Relaxed structures: Pb(111) on Nb-ended Nb2AlC(0001) (211 MAX structure)

The metal film is strained to fit the substrate, and the learned potential PET-MAD placed it. DFT then relaxed the substrate's upper half and the film's two nearest planes, with the rest of the film rigid.

The interface (18 Al, 18 C, 36 Nb and 28 Pb atoms), relaxed in r2SCAN+rVV10:
100
Lattice="9.2969 0 0 4.6484 8.0513 0 0 0 34.2839" pbc="T T F"
Al 3.099 1.789 5.5
Al 6.198 1.789 5.5
Al 9.297 1.789 5.5
Al 4.649 4.473 5.5
Al 7.748 4.473 5.5
Al 10.847 4.473 5.5
Al 6.198 7.157 5.5
Al 9.297 7.157 5.5
Al 12.396 7.157 5.5
Nb 1.552 0.896 7.708
Nb 4.651 0.896 7.708
Nb 7.75 0.896 7.708
Nb 3.102 3.58 7.708
Nb 6.2 3.58 7.708
Nb 9.3 3.58 7.708
Nb 4.651 6.263 7.708
Nb 7.75 6.263 7.708
Nb 10.849 6.263 7.708
C 0.001 0.001 8.96
C 3.1 0.001 8.96
C 6.199 0.001 8.96
C 1.551 2.684 8.96
C 4.65 2.684 8.96
C 7.748 2.684 8.96
C 3.1 5.368 8.96
C 6.199 5.368 8.96
C 9.298 5.368 8.96
Nb 3.099 1.789 10.206
Nb 6.198 1.789 10.206
Nb 9.297 1.789 10.206
Nb 4.649 4.473 10.206
Nb 7.747 4.473 10.206
Nb 10.846 4.473 10.206
Nb 6.198 7.157 10.206
Nb 9.297 7.157 10.206
Nb 12.396 7.157 10.206
Al 1.549 0.894 12.429
Al 4.653 0.891 12.432
Al 7.747 0.894 12.434
Al 3.098 3.587 12.432
Al 6.195 3.579 12.434
Al 9.296 3.589 12.434
Al 4.647 6.261 12.435
Al 7.753 6.259 12.434
Al 10.852 6.269 12.435
Nb 3.11 1.799 14.655
Nb 6.2 1.787 14.681
Nb 9.296 1.796 14.661
Nb 4.648 4.481 14.686
Nb 7.739 4.474 14.684
Nb 10.844 4.493 14.684
Nb 9.305 7.15 14.687
Nb 6.2 7.156 14.664
Nb 12.393 7.156 14.693
C 0.01 0.006 15.922
C 4.652 2.687 15.913
C 7.734 2.679 15.914
C 10.848 2.716 15.907
C 6.186 5.361 15.919
C 7.763 8.045 15.919
C 9.283 5.37 15.952
C 12.399 5.382 15.954
C 10.854 8.046 15.952
Nb 1.575 0.926 17.066
Nb 4.654 0.903 17.126
Nb 7.765 0.906 17.142
Nb 3.114 3.581 17.128
Nb 9.276 3.568 17.127
Nb 7.709 6.253 17.144
Nb 6.189 3.571 17.175
Nb 4.671 6.279 17.157
Nb 10.839 6.255 17.174
Pb 4.267 2.529 19.625
Pb 7.712 2.462 19.64
Pb 10.658 4.155 19.621
Pb 9.081 7.231 19.612
Pb 6.204 5.324 19.66
Pb 12.361 6.994 19.668
Pb 1.158 0.487 19.771
Pb 4.605 1.931 22.682
Pb 7.936 2.96 22.723
Pb 11.222 4.141 22.711
Pb 5.359 5.268 22.734
Pb 8.685 6.54 22.693
Pb 1.322 0.698 22.842
Pb 11.967 7.57 22.772
Pb 3.296 0.316 25.652
Pb 6.616 1.466 25.652
Pb 9.936 2.616 25.652
Pb 3.96 3.767 25.652
Pb 7.28 4.917 25.652
Pb 10.601 6.067 25.652
Pb 4.624 7.217 25.652
Pb 8.608 1.083 28.513
Pb 2.632 2.233 28.513
Pb 5.952 3.383 28.513
Pb 9.272 4.533 28.513
Pb 3.296 5.684 28.513
Pb 6.616 6.834 28.513
Pb 9.936 7.984 28.513

The strained film alone (28 Pb atoms), relaxed in r2SCAN+rVV10:
28
Lattice="9.2969 0 0 4.6484 8.0513 0 0 0 34.2839" pbc="T T F"
Pb 1.37 0.71 19.769
Pb 3.891 3.004 19.841
Pb 7.355 1.691 19.866
Pb 9.886 4.023 19.925
Pb 6.774 5.366 19.932
Pb 12.762 6.376 19.882
Pb 9.295 7.73 19.9
Pb 4.648 1.747 22.665
Pb 8.037 3.106 22.665
Pb 11.363 4.114 22.744
Pb 5.189 5.339 22.705
Pb 8.517 6.402 22.696
Pb 11.918 7.738 22.66
Pb 1.311 0.705 22.91
Pb 3.296 0.316 25.652
Pb 6.616 1.466 25.652
Pb 9.936 2.616 25.652
Pb 3.96 3.767 25.652
Pb 7.28 4.917 25.652
Pb 10.601 6.067 25.652
Pb 4.624 7.217 25.652
Pb 8.608 1.083 28.513
Pb 2.632 2.233 28.513
Pb 5.952 3.383 28.513
Pb 9.272 4.533 28.513
Pb 3.296 5.684 28.513
Pb 6.616 6.834 28.513
Pb 9.936 7.984 28.513

The substrate's slab alone (18 Al, 18 C and 36 Nb atoms), relaxed in r2SCAN+rVV10:
72
Lattice="9.2969 0 0 4.6484 8.0513 0 0 0 34.2839" pbc="T T F"
Al 3.099 1.789 5.5
Al 6.198 1.789 5.5
Al 9.297 1.789 5.5
Al 4.649 4.473 5.5
Al 7.748 4.473 5.5
Al 10.847 4.473 5.5
Al 6.198 7.157 5.5
Al 9.297 7.157 5.5
Al 12.396 7.157 5.5
Nb 1.552 0.896 7.708
Nb 4.651 0.896 7.708
Nb 7.75 0.896 7.708
Nb 3.102 3.58 7.708
Nb 6.2 3.58 7.708
Nb 9.3 3.58 7.708
Nb 4.651 6.263 7.708
Nb 7.75 6.263 7.708
Nb 10.849 6.263 7.708
C 0.001 0.001 8.96
C 3.1 0.001 8.96
C 6.199 0.001 8.96
C 1.551 2.684 8.96
C 4.65 2.684 8.96
C 7.748 2.684 8.96
C 3.1 5.368 8.96
C 6.199 5.368 8.96
C 9.298 5.368 8.96
Nb 3.099 1.789 10.206
Nb 6.198 1.789 10.206
Nb 9.297 1.789 10.206
Nb 4.649 4.473 10.206
Nb 7.747 4.473 10.206
Nb 10.846 4.473 10.206
Nb 6.198 7.157 10.206
Nb 9.297 7.157 10.206
Nb 12.396 7.157 10.206
Al 1.549 0.895 12.439
Al 4.648 0.895 12.439
Al 7.747 0.895 12.439
Al 3.099 3.578 12.439
Al 6.198 3.578 12.439
Al 9.297 3.578 12.439
Al 4.648 6.262 12.439
Al 7.747 6.262 12.439
Al 10.846 6.262 12.439
Nb 3.099 1.787 14.69
Nb 6.198 1.787 14.69
Nb 9.297 1.787 14.69
Nb 4.649 4.471 14.69
Nb 7.748 4.471 14.69
Nb 10.847 4.471 14.69
Nb 6.198 7.155 14.69
Nb 9.297 7.155 14.69
Nb 12.396 7.155 14.69
C 1.55 2.682 15.952
C 4.649 2.682 15.952
C 7.748 2.682 15.952
C 3.1 5.366 15.952
C 6.199 5.366 15.952
C 9.298 5.366 15.952
C 4.649 8.05 15.952
C 7.748 8.05 15.952
C 10.847 8.05 15.952
Nb 1.551 0.893 17.129
Nb 4.65 0.893 17.129
Nb 7.749 0.893 17.129
Nb 3.1 3.577 17.129
Nb 6.199 3.577 17.129
Nb 9.298 3.577 17.129
Nb 4.65 6.26 17.129
Nb 7.749 6.26 17.129
Nb 10.848 6.26 17.129

The strained film alone (28 Pb atoms), relaxed in r2SCAN+rVV10:
28
Lattice="9.2969 0 0 4.6484 8.0513 0 0 0 34.2839" pbc="T T F"
Pb 9.592 1.031 19.452
Pb 3.616 2.181 19.452
Pb 6.936 3.331 19.452
Pb 10.256 4.481 19.452
Pb 4.28 5.632 19.452
Pb 7.6 6.782 19.452
Pb 10.92 7.932 19.452
Pb 2.288 0.646 22.179
Pb 5.608 1.796 22.179
Pb 8.928 2.947 22.179
Pb 2.952 4.097 22.179
Pb 6.272 5.247 22.179
Pb 9.593 6.397 22.179
Pb 12.913 7.547 22.179
Pb 4.28 0.264 25.085
Pb 7.6 1.414 25.085
Pb 1.624 2.564 25.085
Pb 4.944 3.715 25.085
Pb 8.264 4.865 25.085
Pb 11.584 6.015 25.085
Pb 5.608 7.165 25.085
Pb 9.592 1.031 27.945
Pb 3.616 2.181 27.945
Pb 6.936 3.331 27.945
Pb 10.256 4.481 27.945
Pb 4.28 5.632 27.945
Pb 7.6 6.782 27.945
Pb 10.92 7.932 27.945
